Relaxed structures: I4/mcm Mo5Si3(101) on P4/mmm FePt(101)

1 cell of Mo5Si3(101) on 4 of FePt(101), with [1-1-1] along [1-2-1]; the film is strained by +1.0% and −4.4% in the plane and +1.4% along its normal. The learned potential PET-MAD placed the film on the substrate, for up to three pairs of terminations. DFT then relaxed up to 6 Å on each side of the interface, with the rest of the substrate held and the rest of the film rigid, and the same atoms of each slab alone.

The interface (24 Fe, 30 Mo, 24 Pt and 18 Si atoms), relaxed in r2SCAN+rVV10:
96
Lattice="5.4544 4.6038 0 -5.4544 4.6038 0 0 0 38.4" pbc="T T F"
Fe 0 1.13 6.88
Pt -1.364 3.432 6.88
Pt 1.364 3.432 6.88
Fe -2.727 5.734 6.88
Fe 0 5.734 6.88
Fe 2.727 5.734 6.88
Pt -1.364 8.036 6.88
Pt 1.364 8.036 6.88
Fe -2.727 2.746 9.078
Fe 0 2.746 9.078
Fe 2.727 2.746 9.078
Pt -4.091 5.048 9.078
Pt -1.364 5.048 9.078
Pt 1.364 5.048 9.078
Pt 4.091 5.048 9.078
Fe 0 7.349 9.078
Pt -1.364 2.059 11.275
Pt 1.364 2.059 11.275
Fe -2.727 4.361 11.275
Fe 0 4.361 11.275
Fe 2.727 4.361 11.275
Pt -1.364 6.663 11.275
Pt 1.364 6.663 11.275
Fe 0 8.965 11.275
Fe -0.014 1.362 13.488
Pt -4.079 3.668 13.455
Pt -1.364 3.654 13.469
Pt 1.36 3.65 13.466
Pt 4.094 3.678 13.469
Fe -2.714 5.974 13.489
Fe 0.015 5.971 13.476
Fe 2.719 5.963 13.496
Fe 2.722 2.899 15.629
Fe 0.048 7.508 15.599
Fe -2.697 2.916 15.738
Fe -0.082 2.914 15.689
Pt -4.087 5.225 15.656
Pt -1.355 5.232 15.673
Pt 1.348 5.216 15.668
Pt 4.091 5.21 15.729
Pt 1.339 2.259 17.822
Fe -2.632 4.529 17.799
Fe 2.617 4.476 17.778
Pt -1.329 6.931 17.837
Fe 0.099 9.101 17.824
Fe -0.034 4.55 17.901
Pt 1.351 6.84 17.89
Pt -1.373 2.116 18.136
Si -1.322 4.044 19.944
Si 2.229 5.864 19.91
Mo -2.649 6.161 19.942
Si 0.293 1.294 20.001
Mo 4.005 4.123 19.988
Mo -3.876 3.732 20.207
Mo 1.151 3.608 20.384
Mo -0.127 6.242 20.897
Mo -1.428 2.187 21.696
Si -2.12 7.361 22.119
Mo -0.166 8.941 22.243
Si -0.202 4.244 22.389
Mo -2.604 4.931 22.401
Mo 2.289 4.956 22.542
Si 1.739 7.323 22.684
Mo 1.073 2.173 23.124
Mo -0.299 6.314 23.876
Si -1.069 1.182 24.177
Mo -1.554 3.518 24.535
Mo -4.53 4.247 24.558
Si 0.927 4.234 24.587
Mo 3.44 3.572 24.705
Si -2.54 5.801 24.967
Mo 2.164 6.319 25.357
Mo 0.803 2.185 26.048
Si 0.051 7.307 26.436
Mo -0.452 4.939 26.688
Si 2.055 4.247 26.783
Mo -3.41 4.252 26.804
Mo 4.547 4.941 26.914
Si -1.407 2.702 27.174
Mo -2.183 6.776 27.581
Mo 1.933 6.311 28.215
Si 1.151 1.196 28.645
Mo 0.646 3.561 28.824
Si 3.194 4.249 28.977
Mo -2.301 4.231 29.054
Mo 0.208 8.163 29.156
Si -0.322 5.796 29.266
Mo -1.086 1.708 29.789
Mo -2.449 6.839 30.457
Mo 1.726 4.928 30.859
Si -3.04 2.71 31.051
Mo -1.118 4.402 31.249
Mo -4.238 4.872 31.181
Si 0.681 2.706 31.427
Si 4.173 4.361 31.412
Mo -0.016 6.811 31.607

The strained slab of I4/mcm Mo5Si3(101) alone (30 Mo and 18 Si atoms), relaxed in r2SCAN+rVV10:
48
Lattice="5.4544 4.6038 0 -5.4544 4.6038 0 0 0 25.6" pbc="T T F"
Mo -2.452 6.304 6.855
Si 2.331 5.802 7.02
Si -1.222 4.14 7.086
Mo 4.131 4.069 7.167
Si 0.553 1.192 7.284
Mo -3.724 3.608 7.371
Mo 1.265 3.562 7.584
Mo -0.01 6.231 8.01
Mo -1.33 2.156 8.732
Si -2.117 7.312 9.158
Mo -2.631 4.948 9.403
Mo -0.147 8.878 9.361
Si -0.194 4.229 9.493
Mo 2.344 4.924 9.634
Si 1.83 7.295 9.839
Mo 1.084 2.131 10.246
Mo -0.273 6.282 10.968
Si -1.066 1.156 11.274
Mo -1.541 3.506 11.6
Mo -4.518 4.224 11.669
Si 0.957 4.204 11.684
Mo 3.478 3.526 11.812
Si -2.523 5.767 12.063
Mo 2.18 6.284 12.453
Mo 0.82 2.15 13.144
Si 0.068 7.273 13.532
Mo -0.435 4.905 13.783
Mo -3.393 4.217 13.9
Si 2.071 4.212 13.879
Mo 4.564 4.906 14.01
Si -1.391 2.667 14.27
Mo -2.166 6.741 14.677
Mo 1.95 6.276 15.311
Si 1.168 1.162 15.741
Mo 0.663 3.526 15.92
Si 3.211 4.214 16.073
Mo -2.284 4.196 16.15
Mo 0.225 8.128 16.252
Si -0.305 5.761 16.362
Mo -1.069 1.674 16.885
Mo -2.432 6.805 17.553
Mo 1.743 4.893 17.955
Si -3.023 2.675 18.147
Mo -1.101 4.367 18.345
Mo -4.221 4.838 18.277
Si 0.698 2.671 18.523
Si 4.19 4.326 18.508
Mo 0.001 6.776 18.703

The interface (24 Fe, 30 Mo, 24 Pt and 18 Si atoms), relaxed in r2SCAN+rVV10:
96
Lattice="5.4544 4.6038 0 -5.4544 4.6038 0 0 0 38.4" pbc="T T F"
Fe 0 1.13 6.663
Pt -1.364 3.432 6.663
Pt 1.364 3.432 6.663
Fe -2.727 5.734 6.663
Fe 0 5.734 6.663
Fe 2.727 5.734 6.663
Pt -1.364 8.036 6.663
Pt 1.364 8.036 6.663
Fe -2.727 2.746 8.86
Fe 0 2.746 8.86
Fe 2.727 2.746 8.86
Pt -4.091 5.048 8.86
Pt -1.364 5.048 8.86
Pt 1.364 5.048 8.86
Pt 4.091 5.048 8.86
Fe 0 7.349 8.86
Pt -1.364 2.059 11.057
Pt 1.364 2.059 11.057
Fe -2.727 4.361 11.057
Fe 0 4.361 11.057
Fe 2.727 4.361 11.057
Pt -1.364 6.663 11.057
Pt 1.364 6.663 11.057
Fe 0 8.965 11.057
Pt -4.088 3.652 13.247
Pt 1.366 3.687 13.243
Pt 4.098 3.674 13.241
Fe 0.006 1.393 13.254
Pt -1.37 3.698 13.258
Fe -2.714 5.989 13.27
Fe -0.013 5.994 13.305
Fe 2.731 5.992 13.275
Fe -0.052 2.899 15.393
Fe 2.782 2.906 15.447
Pt -4.093 5.229 15.407
Pt 4.114 5.245 15.434
Fe -2.741 2.903 15.507
Pt -1.364 5.243 15.519
Pt 1.38 5.229 15.463
Fe 0.018 7.51 15.55
Pt 1.344 2.296 17.548
Fe -2.87 4.434 17.536
Fe 0.007 4.481 17.55
Fe 2.865 4.482 17.466
Fe 0.053 9.092 17.58
Pt -1.333 2.204 17.856
Pt 1.405 6.682 17.864
Pt -1.345 6.745 17.976
Si 4.084 4.775 19.579
Si -3.176 6.129 19.567
Mo 1.683 3.971 19.738
Mo -1.419 4.371 19.655
Mo -4.325 3.954 19.963
Si 0.591 6.14 20.048
Mo -0.074 2.091 20.528
Mo -1.436 7.171 21.141
Si -2.225 3.023 21.576
Mo -0.246 4.599 21.894
Si 5.183 4.623 21.926
Mo 2.735 5.273 21.858
Mo -3.184 5.264 22.094
Si 1.765 3.029 22.312
Mo 1.016 7.13 22.665
Mo -0.347 2.045 23.445
Si -1.134 6.13 23.731
Mo 3.833 3.866 24.042
Si -4.586 4.567 24.139
Mo 0.866 4.598 24.126
Mo -2.083 3.884 24.247
Si 2.875 6.119 24.523
Mo 2.101 2.04 24.901
Mo 0.741 7.113 25.592
Si -0.012 3.028 25.98
Mo -0.514 0.66 26.231
Mo 1.982 4.575 26.349
Si -3.475 4.577 26.352
Mo -0.98 5.265 26.47
Si -1.478 7.637 26.691
Mo -2.242 2.506 27.107
Mo 1.879 2.038 27.779
Si 1.102 6.134 28.169
Mo 0.58 8.498 28.415
Si -2.346 4.569 28.55
Mo 3.13 4.574 28.572
Mo 0.128 3.922 28.677
Si -0.353 1.54 28.863
Mo -1.14 6.667 29.307
Mo -2.523 2.484 29.974
Si 2.197 3.163 30.454
Mo -3.737 5.338 30.491
Mo 4.314 4.633 30.81
Mo 1.058 5.301 30.755
Si -1.356 4.484 30.936
Si 0.822 7.744 31.224
Mo -0.05 2.43 31.255
Mo -1.381 6.741 31.781

The strained slab of I4/mcm Mo5Si3(101) alone (30 Mo and 18 Si atoms), relaxed in r2SCAN+rVV10:
48
Lattice="5.4544 4.6038 0 -5.4544 4.6038 0 0 0 25.6" pbc="T T F"
Si -3.073 6.095 6.553
Si 4.184 4.597 6.79
Mo -1.275 4.385 6.86
Mo 1.772 3.841 6.963
Mo -4.177 3.927 7.216
Si 0.755 6.119 7.162
Mo 0.117 1.941 7.683
Mo -1.354 7.063 8.316
Si -2.099 2.938 8.648
Mo -0.16 4.535 8.994
Mo 2.802 5.211 8.981
Si 5.231 4.52 9.089
Mo -3.113 5.183 9.214
Si 1.867 2.954 9.478
Mo 1.103 7.051 9.775
Mo -0.246 1.956 10.56
Si -1.036 6.048 10.888
Mo 3.915 3.775 11.184
Si -4.493 4.478 11.282
Mo 0.956 4.518 11.279
Mo -1.992 3.81 11.364
Si 2.974 6.04 11.672
Mo 2.183 1.952 12.042
Mo 0.823 7.026 12.733
Si 0.07 2.941 13.121
Mo -0.432 0.573 13.373
Si -3.393 4.489 13.493
Mo 2.064 4.488 13.49
Mo -0.898 5.177 13.612
Si -1.397 7.549 13.832
Mo -2.16 2.419 14.248
Mo 1.961 1.951 14.92
Si 1.184 6.047 15.311
Mo 0.662 8.411 15.556
Si -2.265 4.481 15.692
Mo 3.212 4.486 15.713
Mo 0.21 3.835 15.819
Si -0.271 1.453 16.004
Mo -1.059 6.579 16.448
Mo -2.441 2.397 17.115
Si 2.279 3.076 17.596
Mo -3.655 5.251 17.633
Mo 1.139 5.214 17.896
Mo 4.396 4.546 17.952
Si -1.274 4.397 18.077
Mo 0.031 2.343 18.396
Si 0.904 7.656 18.366
Mo -1.299 6.653 18.922

The interface (24 Fe, 30 Mo, 24 Pt and 18 Si atoms), relaxed in r2SCAN+rVV10:
96
Lattice="5.4544 4.6038 0 -5.4544 4.6038 0 0 0 38.4" pbc="T T F"
Fe 0 1.13 6.742
Pt -1.364 3.432 6.742
Pt 1.364 3.432 6.742
Fe -2.727 5.734 6.742
Fe 0 5.734 6.742
Fe 2.727 5.734 6.742
Pt -1.364 8.036 6.742
Pt 1.364 8.036 6.742
Fe -2.727 2.746 8.94
Fe 0 2.746 8.94
Fe 2.727 2.746 8.94
Pt -4.091 5.048 8.94
Pt -1.364 5.048 8.94
Pt 1.364 5.048 8.94
Pt 4.091 5.048 8.94
Fe 0 7.349 8.94
Pt -1.364 2.059 11.137
Pt 1.364 2.059 11.137
Fe -2.727 4.361 11.137
Fe 0 4.361 11.137
Fe 2.727 4.361 11.137
Pt -1.364 6.663 11.137
Pt 1.364 6.663 11.137
Fe 0 8.965 11.137
Fe 0.023 1.359 13.328
Pt 4.09 3.616 13.346
Pt -1.375 3.667 13.334
Pt 1.367 3.671 13.308
Fe -0.051 5.943 13.314
Fe 2.794 5.956 13.318
Pt -4.106 3.624 13.361
Fe -2.783 5.955 13.382
Pt 1.375 5.306 15.431
Fe -2.765 2.941 15.523
Fe 0.055 2.928 15.471
Pt 4.108 5.235 15.498
Fe 2.716 2.929 15.597
Pt -4.134 5.248 15.566
Pt -1.375 5.23 15.568
Fe -0.049 7.557 15.646
Fe 0.216 4.561 17.541
Pt -1.331 2.327 17.614
Fe 2.837 4.625 17.623
Fe -2.934 4.568 17.657
Pt 1.362 6.841 17.799
Pt 1.361 2.287 17.899
Pt -1.375 6.772 17.877
Fe 5.256 4.593 18.208
Mo -1.26 4.169 19.493
Si -3.562 3.192 19.922
Mo 2.75 3.736 19.912
Mo -1.497 1.658 20.274
Mo -3.762 5.631 20.395
Si -1.298 6.418 20.365
Mo 1.073 5.567 20.689
Si 0.556 3.159 20.957
Mo -0.162 8.425 21.299
Mo -1.533 4.268 22.097
Si 3.116 4.778 22.305
Mo 2.7 2.382 22.635
Mo -0.351 1.669 22.673
Si -0.284 6.347 22.705
Mo 2.212 7.022 22.855
Si -3.795 4.784 23.059
Mo 0.927 4.241 23.472
Mo -0.414 8.373 24.23
Si -1.184 3.239 24.561
Mo -1.672 5.614 24.827
Mo 0.809 1.708 24.921
Si 0.809 6.311 24.921
Mo 3.302 5.625 25.045
Si 2.802 3.257 25.293
Mo -3.404 3.775 25.683
Mo 0.69 4.245 26.375
Si -0.063 0.159 26.762
Mo -0.579 7.001 27.007
Mo 1.922 1.707 27.124
Si 1.936 6.317 27.113
Mo -1.023 2.393 27.25
Si -1.534 4.752 27.476
Mo 3.142 4.237 27.894
Mo -3.653 3.768 28.571
Si 1.039 3.257 28.985
Mo 0.539 5.618 29.141
Mo -2.401 6.262 29.347
Si 3.08 6.312 29.312
Mo 0.09 1.025 29.454
Si -0.452 7.866 29.654
Mo -1.212 3.777 30.105
Mo 2.861 4.271 30.714
Mo 1.589 6.941 31.182
Si -3.244 4.726 31.3
Mo 1.106 2.323 31.47
Mo -1.271 6.402 31.498
Si -1.34 1.687 31.624
Si 0.555 4.735 31.738

The strained slab of I4/mcm Mo5Si3(101) alone (30 Mo and 18 Si atoms), relaxed in r2SCAN+rVV10:
48
Lattice="5.4544 4.6038 0 -5.4544 4.6038 0 0 0 25.6" pbc="T T F"
Mo -1.401 4.021 6.643
Mo 2.754 3.764 7.158
Si 1.907 7.541 7.198
Si -1.397 6.288 7.456
Mo -1.555 1.44 7.61
Si 0.498 2.937 7.806
Mo -3.832 5.368 7.769
Mo 0.98 5.355 7.948
Mo -0.164 8.234 8.47
Mo -1.558 4.067 9.131
Si 3.105 4.609 9.568
Mo 2.618 2.233 9.774
Mo -0.38 1.576 9.854
Si -0.367 6.178 9.895
Mo 2.15 6.862 10.035
Si -3.82 4.622 10.292
Mo 0.871 4.09 10.651
Mo -0.465 8.23 11.397
Si -1.248 3.097 11.728
Mo -1.729 5.468 11.999
Mo 0.757 1.558 12.106
Si 0.757 6.16 12.106
Mo 3.25 5.475 12.23
Si 2.749 3.107 12.478
Mo -3.457 3.625 12.868
Mo 0.638 4.094 13.56
Si 5.339 4.613 13.947
Mo -0.632 6.851 14.192
Mo -3.585 6.161 14.309
Si 1.884 6.167 14.298
Mo -1.075 2.242 14.435
Si -1.586 4.602 14.661
Mo 3.09 4.086 15.079
Mo -3.705 3.617 15.756
Si 0.986 3.106 16.171
Mo 0.487 5.468 16.326
Mo -2.454 6.112 16.532
Si 3.028 6.161 16.497
Mo 0.038 0.875 16.64
Si -0.505 7.716 16.839
Mo -1.265 3.627 17.29
Mo 2.809 4.121 17.899
Mo 1.536 6.791 18.367
Si -3.296 4.576 18.485
Mo 1.053 2.172 18.655
Mo -1.324 6.252 18.683
Si -1.393 1.537 18.809
Si 0.503 4.585 18.923
